Relaxed point defects in Hf3O3N2 (Cmcm)

Each is one defect in a periodic cell, named by the atoms that it adds and removes. Nearby atoms may have rearranged, and its site needn't be the most stable one. Unless it was free, the lattice is the bulk crystal's, which may come from another functional.

Al in place of one Hf atom (AlHf29N20O30, atomic moments summing to 0.7 μB), loosely relaxed in r2SCAN:
80
Lattice="0 -10.5097 0 0 0 10.5352 -10.0787 -5.2548 0" pbc="T T T"
Hf -8.055 -12.009 0.606
Hf -4.038 -12.02 0.595
Hf -6.039 -6.767 0.596
Hf -2.021 -6.757 0.607
Hf -0.002 -1.499 0.594
N -10.076 -12.585 0.849
N -6.043 -12.604 0.842
N -8.061 -7.339 0.832
N -4.033 -7.35 0.847
N -2.02 -2.088 0.833
O -10.071 -15.304 1.237
O -8.059 -10.032 1.217
O -4.022 -10.05 1.222
O -6.05 -4.794 1.219
O -2.012 -4.779 1.219
Hf -10.073 -13.768 2.624
O -8.061 -13.108 2.633
Hf -8.067 -8.474 2.634
Hf -4.018 -8.497 2.643
O -2.002 -7.851 2.644
Hf -6.057 -3.246 2.638
Hf -2.012 -3.228 2.635
O -4.038 -2.609 2.65
O 0 -2.582 2.639
O -6.036 -7.864 2.651
O -8.094 -10.035 4.047
O -4.011 -10.056 4.056
O -0.016 -9.998 4.088
O -6.056 -4.8 4.054
O -1.978 -4.792 4.054
N -10.062 -12.535 4.407
N -8.058 -7.338 4.442
N -2.021 -2.09 4.443
N -6.068 -12.617 4.46
N -4.004 -7.364 4.463
Hf -8.049 -11.989 4.677
Hf -4.037 -12.03 4.666
Hf -6.035 -6.775 4.672
Hf -2.01 -6.759 4.695
Hf -0.002 -1.475 4.676
Al -0.025 -9.172 5.764
Hf -8.057 -8.97 5.877
Hf -3.964 -9 5.884
Hf -6.103 -3.74 5.878
Hf -2.016 -3.726 5.873
N -8.281 -13.7 6.061
N -1.838 -8.455 6.088
N -6.018 -8.426 6.095
N -4.064 -3.183 6.089
N 0 -3.12 6.102
O -8.028 -10.957 6.486
O -4.017 -10.975 6.485
O -6.071 -5.711 6.487
O -2.038 -5.708 6.494
O -0.008 -0.384 6.477
O -6.098 -13.189 7.844
Hf -8.132 -12.506 7.912
Hf -4.056 -12.533 7.89
O -8.056 -7.865 7.887
O -3.996 -7.926 7.865
Hf -6.023 -7.275 7.893
Hf -1.959 -7.265 7.911
O -2.03 -2.612 7.882
Hf -0.002 -1.946 7.882
O -0.003 -7.711 8.132
O -8.056 -10.951 9.32
O -4.061 -10.969 9.312
O -6.028 -5.713 9.316
O -2.036 -5.701 9.326
O -0.004 -0.426 9.329
N -8.047 -13.658 9.719
N -6.043 -8.405 9.694
N -2.031 -8.41 9.727
N -4.041 -3.15 9.689
N -0.003 -3.129 9.681
Hf -8.068 -8.977 9.927
Hf -4.026 -8.998 9.938
Hf 0 -8.957 9.934
Hf -6.056 -3.744 9.935
Hf -2.015 -3.727 9.925

Al in place of one Hf atom (AlHf29N20O30, charge +3), loosely relaxed in r2SCAN:
80
Lattice="0 -10.5097 0 0 0 10.5352 -10.0787 -5.2548 0" pbc="T T T"
Hf -8.09 -12.012 0.579
Hf -4.079 -12.031 0.609
Hf -10.067 -6.786 0.58
Hf -6.041 -6.766 0.608
Hf -2.031 -6.747 0.671
N -8.05 -7.365 0.826
N -2.033 -2.062 0.816
N -6.102 -12.622 0.854
N -4.025 -7.356 0.89
N -0.019 -7.378 0.855
O -8.064 -10.056 1.202
O -4.029 -10.052 1.234
O -0.043 -10.058 1.216
O -6.073 -4.803 1.222
O -2.016 -4.769 1.231
Hf -0.008 -8.619 2.537
Hf -8.079 -8.528 2.612
Hf -4.064 -8.538 2.647
Hf -6.061 -3.262 2.625
Hf -2.039 -3.177 2.601
O -4.063 -2.596 2.632
O -0.007 -2.586 2.627
O -8.15 -13.124 2.748
O -6.048 -7.884 2.662
O -1.987 -7.834 2.725
O -8.164 -10.105 4.037
O -2.132 -4.712 4.017
O -9.85 -15.292 4.081
O -4.098 -10.068 4.063
O -6.025 -4.816 4.054
N -6.043 -12.612 4.449
N -8.08 -7.405 4.434
N -2.023 -2.076 4.443
N -4.069 -7.421 4.531
Hf -6.125 -6.767 4.639
Hf -2.238 -6.57 4.575
Hf -0.002 -1.545 4.636
Hf -7.954 -12.061 4.667
Hf -4.028 -12.025 4.672
N -0.217 -7.291 4.694
N -0.801 -8.065 5.52
Al -9.536 -14.697 5.774
Hf -8.15 -9.05 5.854
Hf -4.286 -9.044 5.902
Hf -6.024 -3.783 5.901
Hf -2.051 -3.69 5.905
N -8.056 -13.71 6.074
N -6.137 -8.485 6.109
N -4.047 -3.142 6.113
N -0.034 -3.146 6.101
O -2.14 -5.737 6.44
O -8.077 -11.013 6.469
O -4.017 -10.967 6.503
O -6.101 -5.754 6.47
O -9.971 -5.717 6.483
O -3.908 -7.951 7.693
O -6.074 -13.179 7.898
Hf -8.109 -12.537 7.903
Hf -4.065 -12.52 7.926
O -8.066 -7.889 7.91
Hf -6.08 -7.268 7.917
O -2.032 -2.639 7.907
Hf -0.002 -1.995 7.913
O -0.067 -7.765 8.001
Hf -1.981 -7.114 8.036
O -8.072 -10.976 9.309
O -4.067 -10.966 9.333
O -6.035 -5.724 9.31
O -0.028 -0.442 9.319
O -2.033 -5.677 9.351
N -8.095 -13.679 9.695
N -10.077 -8.403 9.704
N -6.006 -8.406 9.677
N -2.056 -8.357 9.718
N -4.061 -3.151 9.722
Hf -8.054 -8.998 9.917
Hf -0.032 -8.973 9.872
Hf -6.078 -3.75 9.927
Hf -4.023 -9.023 9.969
Hf -2.035 -3.685 9.953

Al in place of one Hf atom (AlHf29N20O30, charge +2, atomic moments summing to 0.7 μB), loosely relaxed in r2SCAN:
80
Lattice="0 -10.5097 0 0 0 10.5352 -10.0787 -5.2548 0" pbc="T T T"
Hf -8.081 -12.02 0.605
Hf -4.064 -12.035 0.604
Hf -10.066 -6.768 0.591
Hf -6.041 -6.767 0.599
Hf -2.034 -6.759 0.638
N -8.05 -7.366 0.829
N -2.024 -2.071 0.822
N -6.081 -12.618 0.863
N -4.036 -7.361 0.858
N -0.021 -7.365 0.869
O -8.057 -10.053 1.21
O -4.016 -10.054 1.216
O -0.059 -10.053 1.244
O -6.065 -4.806 1.227
O -2.03 -4.778 1.212
Hf -0.03 -8.575 2.604
Hf -8.077 -8.529 2.62
Hf -4.057 -8.538 2.631
Hf -6.074 -3.252 2.641
Hf -2.032 -3.192 2.61
O -4.061 -2.61 2.645
O -0.001 -2.594 2.631
O -8.142 -13.105 2.724
O -6.046 -7.875 2.656
O -2.035 -7.85 2.661
O -8.169 -10.111 4.048
O -4.119 -10.081 4.044
O -2.031 -4.732 4.015
O -9.829 -15.326 4.059
O -6.033 -4.819 4.052
N -8.066 -7.407 4.438
N -2.024 -2.077 4.437
N -6.078 -12.622 4.464
N -4.043 -7.422 4.517
N -0.184 -7.397 4.612
Hf -10.072 -6.794 4.64
Hf -6.103 -6.77 4.635
Hf -2.157 -6.624 4.56
Hf -8.041 -12.082 4.699
Hf -4.045 -12.041 4.667
N -0.926 -8.109 5.571
Al -9.627 -14.647 5.751
Hf -8.141 -9.052 5.854
Hf -4.258 -9.041 5.882
Hf -6.047 -3.778 5.901
Hf -2.042 -3.705 5.89
N -8.083 -13.734 6.111
N -6.117 -8.491 6.101
N -4.047 -3.155 6.106
N -0.026 -3.149 6.108
O -2.155 -5.728 6.433
O -8.067 -11.011 6.489
O -4.009 -10.972 6.492
O -6.085 -5.76 6.466
O -9.993 -5.704 6.475
O -3.895 -7.969 7.688
O -6.06 -13.19 7.901
Hf -8.093 -12.541 7.923
Hf -4.055 -12.529 7.915
O -8.056 -7.88 7.903
Hf -6.063 -7.275 7.906
Hf -10.073 -7.238 7.906
O -2.025 -2.635 7.901
Hf -1.924 -7.132 7.979
O -0.015 -7.729 8.101
O -8.053 -10.977 9.328
O -4.061 -10.975 9.323
O -6.026 -5.725 9.305
O -2.004 -5.686 9.313
O -0.013 -0.437 9.328
N -8.07 -13.683 9.73
N -10.071 -8.399 9.698
N -6.008 -8.41 9.667
N -2.048 -8.365 9.698
N -4.046 -3.154 9.718
Hf -8.055 -8.998 9.919
Hf -4.014 -9.02 9.944
Hf -0.018 -8.966 9.914
Hf -6.065 -3.754 9.941
Hf -2.021 -3.696 9.946

Al in place of one Hf atom (AlHf59N40O60, charge -1), relaxed in r2SCAN:
160
Lattice="8.063 10.5097 0 -8.063 0 -10.5352 -4.0315 10.5097 10.5352" pbc="T T T"
N -2.02 8.414 -9.709
O -0.005 10.972 -9.336
Hf -8.063 2.026 -7.906
O -6.047 2.649 -7.931
Hf -2.012 7.275 -7.9
O -4.033 7.896 -7.903
O -0.003 7.915 -7.912
O -6.055 5.713 -6.485
O -2.015 5.72 -6.485
O -3.988 10.969 -6.482
O 0 11.011 -6.488
N -8.061 3.167 -6.152
N -4.069 3.148 -6.084
N -6.044 8.415 -6.1
N -2.012 8.424 -6.105
Hf -6.106 3.724 -5.852
Hf -2.045 3.737 -5.862
Hf -4.026 9.003 -5.87
Hf -0.002 9.06 -5.861
Hf -1.954 14.232 -5.85
Al 0.002 11.944 -4.854
Hf -4.118 1.517 -4.657
Hf -6.044 6.759 -4.672
Hf -2.007 6.784 -4.67
Hf -3.942 12.023 -4.654
N -2.047 2.092 -4.441
N -8.061 7.352 -4.437
N -4.029 7.352 -4.436
N -0.003 7.41 -4.432
N -1.872 12.556 -4.428
N 1.874 12.555 -4.43
O -2.024 4.805 -4.054
O 4.02 10.052 -4.053
O -0.001 10.165 -4.085
O -6.061 4.789 -4.046
O -4.018 10.05 -4.049
O -1.998 15.298 -4.044
O -4.057 2.595 -2.656
Hf -0.001 8.6 -2.664
O -4.004 13.098 -2.65
Hf -2.041 3.24 -2.649
O -10.077 7.868 -2.634
O -6.045 7.867 -2.634
O -2.009 7.91 -2.642
O 2.009 7.912 -2.643
Hf -8.06 8.494 -2.634
Hf -4.028 8.502 -2.636
Hf 4.029 8.503 -2.638
Hf -6.019 13.739 -2.644
Hf -1.96 13.735 -2.641
Hf 1.961 13.737 -2.643
O 0.001 13.295 -2.405
O -6.021 4.799 -1.209
O -2.021 4.809 -1.232
O 2.008 4.81 -1.229
O -8.058 10.052 -1.22
O -4.036 10.054 -1.215
O -0.001 10.094 -1.203
O 4.036 10.053 -1.219
O -6.038 15.305 -1.223
O -2.038 15.308 -1.206
N -0.001 7.398 -0.859
N -2.021 2.108 -0.846
N -8.06 7.351 -0.831
N -4.025 7.359 -0.834
N 4.025 7.355 -0.839
N -6.043 12.612 -0.837
N -2.03 12.608 -0.803
N 2.032 12.608 -0.807
N -4.032 17.865 -0.835
Hf -0.005 1.521 -0.612
Hf -6.04 6.763 -0.603
Hf -2 6.784 -0.614
Hf 1.998 6.786 -0.614
Hf -8.061 12.029 -0.605
Hf -4.025 12.024 -0.594
Hf 4.027 12.026 -0.597
Hf 0.001 12.066 -0.596
Hf -6.049 17.277 -0.606
Hf -2.017 17.273 -0.602
Hf -2.013 3.753 0.589
Hf 2.012 3.751 0.59
Hf -8.062 9.001 0.599
Hf -4.028 9.001 0.603
Hf 0.001 9.021 0.6
Hf 4.03 9.002 0.599
Hf -6.051 14.258 0.597
Hf -2.024 14.257 0.604
Hf 2.029 14.256 0.601
Hf -4.034 19.515 0.595
N 0.001 3.167 0.807
N -6.045 8.416 0.835
N -2.011 8.422 0.835
N 2.013 8.421 0.833
N -8.064 13.67 0.826
N -4.041 13.673 0.847
N 4.04 13.673 0.839
N -2.016 18.931 0.828
N 0.002 13.692 0.857
O -1.997 5.726 1.207
O 2.001 5.724 1.207
O -8.063 10.975 1.215
O -4.036 10.971 1.226
O 0.004 10.981 1.242
O 4.038 10.971 1.222
O -6.052 16.229 1.215
O -2.024 16.234 1.224
O 2.025 16.231 1.222
Hf -6.047 7.269 2.634
Hf -2.01 7.267 2.635
Hf 2.013 7.267 2.634
O -4.029 7.896 2.636
O 0.001 7.903 2.637
Hf -8.08 12.528 2.639
Hf -4.041 12.531 2.642
Hf 0.005 12.535 2.641
Hf 4.051 12.526 2.642
O -6.063 13.16 2.644
O 6.051 13.158 2.609
Hf -2.026 17.79 2.633
O -0.002 18.408 2.633
O -2.02 13.156 2.65
O 2.031 13.155 2.651
O -8.102 10.97 4.049
O -2.004 5.712 4.051
O -4.042 10.973 4.052
O 0.007 10.976 4.061
O -2.033 16.235 4.051
O 2.028 16.219 4.051
N -6.05 8.413 4.436
N -2.014 8.416 4.436
N -4.046 13.675 4.443
N 0.01 13.679 4.448
N -2.022 18.937 4.432
N 4.073 13.654 4.455
Hf -4.032 9.001 4.667
Hf 0.002 9.005 4.669
Hf 2.047 14.236 4.674
Hf -2.019 14.256 4.669
Hf -0.006 19.513 4.664
Hf -2.013 6.758 5.863
Hf -4.049 12.032 5.872
Hf 0.015 12.032 5.874
Hf -2.03 17.297 5.866
Hf 2.017 17.273 5.865
N -2.017 12.611 6.097
N 2.047 12.594 6.097
N -0.004 17.861 6.097
N 4.035 17.861 6.096
O -4.034 10.053 6.484
O 0.003 10.052 6.491
O -2.031 15.32 6.483
O 2.039 15.301 6.487
O -4.041 13.132 7.889
O 0.009 13.132 7.893
Hf -2.016 13.758 7.892
O 2.015 18.377 7.897
Hf 4.033 19.005 7.898
O -4.034 10.053 9.305
N -2.015 12.613 9.688

B in place of one N atom (BHf30N19O30, charge -2), loosely relaxed in r2SCAN:
80
Lattice="0 -10.5097 0 0 0 10.5352 -10.0787 -5.2548 0" pbc="T T T"
Hf -7.989 -11.997 0.59
Hf -4.011 -12.034 0.596
Hf -6.066 -6.78 0.595
Hf -2.087 -6.744 0.594
Hf 0.001 -1.487 0.571
N -5.984 -12.658 0.843
B -10.076 -12.418 0.794
N -4.093 -7.404 0.845
N -8.074 -7.347 0.828
N -2.002 -2.092 0.827
O -10.074 -15.323 1.241
O -4.021 -10.074 1.226
O -7.908 -10.017 1.207
O -6.046 -4.819 1.225
O -2.154 -4.762 1.207
Hf -10.078 -13.684 2.543
Hf -8.071 -8.497 2.627
Hf -4.044 -8.511 2.642
O -10.078 -7.887 2.639
Hf -6.036 -3.256 2.642
Hf -2.01 -3.243 2.626
O -8 -13.164 2.702
O -2.078 -7.902 2.696
O -6.069 -7.85 2.657
O -4.007 -2.598 2.655
O -8.057 -10.058 4.037
O -2.016 -4.803 4.037
O -10.075 -15.315 4.072
O -4.055 -10.063 4.057
O -6.014 -4.807 4.057
N -8.071 -7.353 4.437
N -2.006 -2.098 4.437
N -6.023 -12.61 4.451
N -4.053 -7.356 4.451
N 0.001 -7.34 4.46
Hf -8.067 -12.044 4.652
Hf -4.019 -12.03 4.67
Hf -6.058 -6.775 4.669
Hf -2.009 -6.788 4.653
Hf 0.001 -1.496 4.666
Hf 0.001 -8.99 5.849
Hf -8.074 -9.009 5.861
Hf -4.036 -8.988 5.873
Hf -2.002 -3.754 5.861
Hf -6.039 -3.734 5.873
N -8.051 -13.678 6.097
N -10.077 -8.425 6.101
N -6.061 -8.422 6.099
N -2.024 -8.423 6.098
N -4.014 -3.167 6.099
O -8.066 -10.971 6.471
O -4.019 -10.966 6.488
O -6.063 -5.711 6.488
O -2.015 -5.716 6.471
O -0.003 -0.462 6.497
O -6.023 -13.152 7.873
O -10.077 -13.118 7.868
Hf -8.061 -12.531 7.912
Hf -4.022 -12.526 7.896
O -8.068 -7.893 7.888
O -4.053 -7.895 7.872
Hf -10.076 -7.266 7.91
Hf -6.051 -7.272 7.894
Hf -2.012 -7.276 7.915
O -2.009 -2.638 7.887
O -4.055 -10.977 9.316
O -7.915 -10.949 9.274
O -6.03 -5.723 9.316
O -2.168 -5.693 9.275
O 0 -0.477 9.317
N -8.008 -13.695 9.659
N -10.077 -8.446 9.69
N -6.059 -8.408 9.678
N -2.066 -8.44 9.661
N -4.016 -3.153 9.679
Hf -8.053 -9.011 9.926
Hf -4.039 -9.003 9.94
Hf -2.021 -3.755 9.924
Hf -6.035 -3.749 9.938
Hf -10.076 -14.154 9.988

B in place of one N atom (BHf30N19O30, charge +2), loosely relaxed in r2SCAN:
80
Lattice="0 -10.5097 0 0 0 10.5352 -10.0787 -5.2548 0" pbc="T T T"
B -0.398 -7.445 0.393
Hf -8.006 -12.09 0.57
Hf -4.021 -11.993 0.606
Hf -6.135 -6.762 0.63
Hf -0.003 -1.533 0.625
Hf -2.361 -6.505 0.729
N -6.048 -12.613 0.821
N -8.084 -7.415 0.83
N -4.156 -7.407 0.828
N -2.016 -2.033 0.845
O -9.939 -15.309 1.138
O -8.085 -10.118 1.218
O -4.068 -10.048 1.239
O -6.001 -4.806 1.215
O -2.117 -4.639 1.26
O -8.137 -13.121 2.536
Hf -0.047 -8.559 2.639
Hf -8.069 -8.535 2.649
O -10.074 -7.848 2.648
O -2.059 -7.843 2.624
Hf -6.048 -3.244 2.632
O -4.048 -2.573 2.639
Hf -4.064 -8.529 2.674
O -6.065 -7.872 2.661
Hf -2.027 -3.157 2.67
O -8.051 -10.065 4.048
O -0.041 -10.058 4.002
O -6.038 -4.808 4.037
O -4.011 -10.042 4.08
O -2.034 -4.785 4.062
N -6.07 -12.612 4.404
N -8.043 -7.373 4.447
N -0.012 -7.388 4.395
N -4.015 -7.35 4.455
N -2.015 -2.064 4.469
Hf -8.075 -12.033 4.632
Hf -4.048 -12.022 4.668
Hf -10.056 -6.783 4.673
Hf -6.033 -6.771 4.675
Hf -2.008 -6.759 4.674
Hf -10.07 -14.258 5.858
Hf -8.031 -9.003 5.867
Hf -3.989 -8.997 5.891
Hf -6.035 -3.756 5.851
Hf -2.018 -3.729 5.863
N -8.054 -13.684 6.059
N -10.06 -8.444 6.071
N -5.995 -8.416 6.14
N -4.03 -3.149 6.085
N -1.998 -8.366 6.167
O -8.045 -10.983 6.456
O -4.03 -10.958 6.487
O -10.047 -5.723 6.477
O -6.031 -5.721 6.503
O -1.923 -5.707 6.538
Hf -7.991 -12.518 7.833
O -10.016 -13.224 7.852
O -6.013 -13.139 7.854
Hf -4.019 -12.492 7.879
O -8.041 -7.92 7.897
Hf -10.062 -7.344 7.869
Hf -6.049 -7.281 7.902
Hf -1.926 -7.17 7.931
O -2.013 -2.66 7.886
O -3.901 -7.929 8.088
O -8.117 -11.023 9.308
O -3.976 -10.923 9.318
O -6.075 -5.753 9.337
O -0.041 -0.594 9.278
O -2.316 -5.63 9.355
N -7.936 -13.711 9.632
Hf -9.79 -14.447 9.704
N -6.084 -8.486 9.7
N -0.011 -3.211 9.695
N -4.029 -3.087 9.694
Hf -5.966 -3.774 9.917
Hf -2.04 -3.673 9.909
Hf -8.114 -9.064 9.951
Hf -4.189 -8.989 9.953
N -1.41 -8.004 10.056

B in place of one N atom (BHf30N19O30, charge +4), loosely relaxed in r2SCAN:
80
Lattice="0 -10.5097 0 0 0 10.5352 -10.0787 -5.2548 0" pbc="T T T"
Hf -7.92 -12.109 0.583
Hf -3.99 -12.062 0.596
Hf -2.164 -6.853 0.59
Hf -6.098 -6.808 0.598
Hf -0.006 -1.573 0.598
N -6.009 -12.61 0.829
N -8.088 -7.506 0.803
N -4.076 -7.354 0.826
N -2.001 -2.256 0.805
O -0.004 -9.978 1.124
O -4.036 -10.083 1.196
O -6.049 -4.828 1.198
O -8.852 -10.237 1.338
B 0 -5.594 1.275
O -1.237 -4.998 1.353
O -8.119 -13.156 2.522
O -1.967 -7.905 2.518
Hf -4.044 -8.549 2.636
O -6.062 -7.923 2.622
Hf -6.042 -3.293 2.639
O -4.025 -2.666 2.627
O -0.004 -2.515 2.646
Hf -0.004 -8.588 2.722
Hf -8.087 -8.48 2.714
Hf -1.999 -3.226 2.716
O -8.019 -10.059 4.031
O -4.018 -10.072 4.044
O -0.004 -10.055 4.045
O -6.062 -4.817 4.044
O -2.064 -4.804 4.035
N -6.084 -12.633 4.403
N -8.059 -7.352 4.42
N -4.006 -7.378 4.4
N -0.006 -7.37 4.418
N -2.029 -2.097 4.423
Hf -8.068 -12.029 4.676
Hf -4.075 -12.037 4.653
Hf -6.014 -6.782 4.656
Hf -2.023 -6.772 4.678
Hf -0.006 -1.521 4.663
Hf -8.04 -9.006 5.864
Hf -4.022 -9.028 5.861
Hf -0.005 -8.992 5.899
Hf -6.068 -3.771 5.862
Hf -2.051 -3.75 5.864
N -8.076 -13.652 6.121
N -6.031 -8.419 6.091
N -2.015 -8.397 6.123
N -4.06 -3.165 6.091
N -0.005 -3.172 6.065
O -8.09 -10.966 6.499
O -4.079 -10.986 6.475
O -6.017 -5.731 6.475
O -2.006 -5.712 6.5
O -0.008 -0.455 6.47
Hf -0.004 -2.034 7.821
O -6.093 -13.178 7.934
Hf -8.065 -12.499 7.889
Hf -4.093 -12.525 7.879
O -8.052 -7.931 7.889
O -3.999 -7.925 7.938
O -0.006 -7.92 7.905
Hf -5.997 -7.269 7.88
Hf -2.023 -7.244 7.891
O -2.04 -2.676 7.889
O -3.967 -10.997 9.311
O -6.128 -5.741 9.311
O -0.009 -0.513 9.262
O -7.944 -10.951 9.408
O -2.144 -5.698 9.41
N -0.008 -3.142 9.63
N -6.041 -8.445 9.686
N -4.054 -3.191 9.685
N -8.141 -13.638 9.793
Hf -0.005 -9.155 9.776
Hf -8.083 -8.951 9.76
N -1.949 -8.383 9.795
Hf -2.012 -3.697 9.757
Hf -4.062 -9.051 9.91
Hf -6.033 -3.797 9.913

B in place of one N atom (BHf30N19O30, charge +1, atomic moments summing to 0.6 μB), loosely relaxed in r2SCAN:
80
Lattice="0 -10.5097 0 0 0 10.5352 -10.0787 -5.2548 0" pbc="T T T"
B -0.332 -7.411 0.405
Hf -8.066 -12.072 0.542
Hf -4.031 -11.998 0.605
Hf -6.123 -6.763 0.626
Hf -0.007 -1.546 0.614
N -6.055 -12.618 0.814
N -8.078 -7.41 0.825
N -4.147 -7.398 0.842
Hf -2.315 -6.538 0.755
N -2.02 -2.042 0.847
O -9.925 -15.351 1.157
O -8.088 -10.104 1.21
O -4.073 -10.049 1.247
O -6.013 -4.806 1.22
O -2.11 -4.649 1.263
O -8.136 -13.108 2.544
Hf -8.071 -8.531 2.642
Hf -0.06 -8.529 2.569
O -10.076 -7.861 2.645
O -2.084 -7.833 2.644
Hf -6.065 -3.229 2.619
O -4.05 -2.573 2.639
Hf -4.067 -8.522 2.682
O -6.068 -7.867 2.665
Hf -2.03 -3.165 2.669
O -8.043 -10.061 4.042
O -0.065 -10.064 3.998
O -6.043 -4.806 4.035
O -4.012 -10.041 4.085
O -2.04 -4.787 4.067
N -6.069 -12.608 4.403
N -8.048 -7.371 4.445
N -0.019 -7.381 4.387
N -4.024 -7.349 4.47
N -2.016 -2.067 4.468
Hf -8.088 -12.037 4.622
Hf -4.048 -12.024 4.668
Hf -10.061 -6.769 4.665
Hf -6.038 -6.766 4.681
Hf -2.004 -6.763 4.699
Hf 0 -9.005 5.836
Hf -6.038 -3.75 5.845
Hf -8.034 -9.005 5.864
Hf -3.986 -8.994 5.898
Hf -2.014 -3.737 5.869
N -8.054 -13.685 6.044
N -10.059 -8.445 6.074
N -6 -8.417 6.144
N -4.028 -3.149 6.084
N -1.999 -8.373 6.172
O -8.069 -10.985 6.446
O -4.031 -10.96 6.49
O -10.045 -5.727 6.477
O -6.03 -5.718 6.505
O -1.905 -5.705 6.549
O -10.009 -13.235 7.843
O -6.013 -13.14 7.845
Hf -8.001 -12.526 7.832
Hf -4.021 -12.496 7.883
O -8.036 -7.911 7.9
Hf -10.062 -7.341 7.871
Hf -6.036 -7.283 7.91
O -2.013 -2.66 7.885
Hf -1.914 -7.185 7.984
O -3.905 -7.931 8.082
O -8.005 -11.002 9.278
O -3.973 -10.922 9.32
O -6.065 -5.75 9.338
O -0.069 -0.592 9.279
O -2.336 -5.632 9.357
N -7.942 -13.722 9.618
Hf -9.814 -14.434 9.735
N -6.06 -8.476 9.705
N -0.007 -3.224 9.686
N -4.028 -3.09 9.691
Hf -8.096 -9.057 9.942
Hf -5.977 -3.763 9.927
Hf -2.04 -3.692 9.912
Hf -4.147 -8.981 9.968
N -1.462 -8.026 10.029

B in place of one N atom (BHf30N19O30, charge +3, atomic moments summing to 0.7 μB), loosely relaxed in r2SCAN:
80
Lattice="0 -10.5097 0 0 0 10.5352 -10.0787 -5.2548 0" pbc="T T T"
Hf -8.037 -12.158 0.587
Hf -4.022 -12.065 0.594
Hf -2.054 -6.9 0.59
Hf -6.07 -6.812 0.595
Hf -0.007 -1.584 0.604
N -6.062 -12.606 0.825
N -8.072 -7.496 0.799
N -4.028 -7.349 0.822
N -2.019 -2.241 0.802
O -4.034 -10.083 1.198
O -0.003 -10.094 1.176
O -6.05 -4.829 1.199
O -8.853 -10.153 1.345
B -0.005 -5.526 1.326
O -1.243 -4.904 1.349
O -8.117 -13.159 2.546
O -1.971 -7.904 2.543
Hf -4.035 -8.537 2.629
O -6.053 -7.916 2.618
Hf -6.052 -3.282 2.63
O -4.035 -2.658 2.621
Hf -0.005 -8.579 2.657
Hf -8.084 -8.474 2.703
Hf -2.003 -3.218 2.703
O -0.005 -2.518 2.654
O -8.018 -10.055 4.031
O -4.02 -10.069 4.041
O -0.002 -10.047 4.035
O -6.06 -4.815 4.041
O -2.065 -4.799 4.032
N -6.082 -12.629 4.403
N -4.008 -7.373 4.402
N -0.005 -7.37 4.416
N -8.059 -7.347 4.422
N -2.03 -2.092 4.422
Hf -8.077 -12.029 4.672
Hf -4.073 -12.034 4.654
Hf -6.016 -6.779 4.657
Hf -2.012 -6.774 4.673
Hf -0.005 -1.509 4.657
Hf -8.045 -9.003 5.861
Hf -4.022 -9.02 5.857
Hf -0.005 -8.991 5.879
Hf -6.066 -3.766 5.857
Hf -2.044 -3.748 5.86
N -8.073 -13.656 6.114
N -6.034 -8.419 6.089
N -2.016 -8.401 6.114
N -4.055 -3.164 6.088
N -0.005 -3.167 6.066
O -8.091 -10.966 6.496
O -4.073 -10.983 6.474
O -6.023 -5.729 6.475
O -2.003 -5.711 6.496
O -0.007 -0.453 6.471
Hf -0.004 -2.029 7.837
O -6.084 -13.168 7.92
Hf -8.073 -12.511 7.89
Hf -4.086 -12.529 7.882
O -8.054 -7.936 7.896
O -4.005 -7.915 7.922
O -0.005 -7.917 7.906
Hf -6.001 -7.275 7.883
Hf -2.012 -7.255 7.891
O -2.037 -2.681 7.897
O -3.993 -11 9.31
O -6.101 -5.746 9.311
O -0.014 -0.528 9.293
O -8.015 -10.974 9.421
O -2.077 -5.718 9.417
N -0.006 -3.168 9.621
N -8.118 -13.677 9.742
N -6.036 -8.449 9.686
N -1.969 -8.419 9.745
N -4.055 -3.193 9.686
Hf -0.005 -9.137 9.839
Hf -8.088 -8.965 9.78
Hf -2.003 -3.71 9.78
Hf -4.047 -9.045 9.91
Hf -6.043 -3.793 9.913
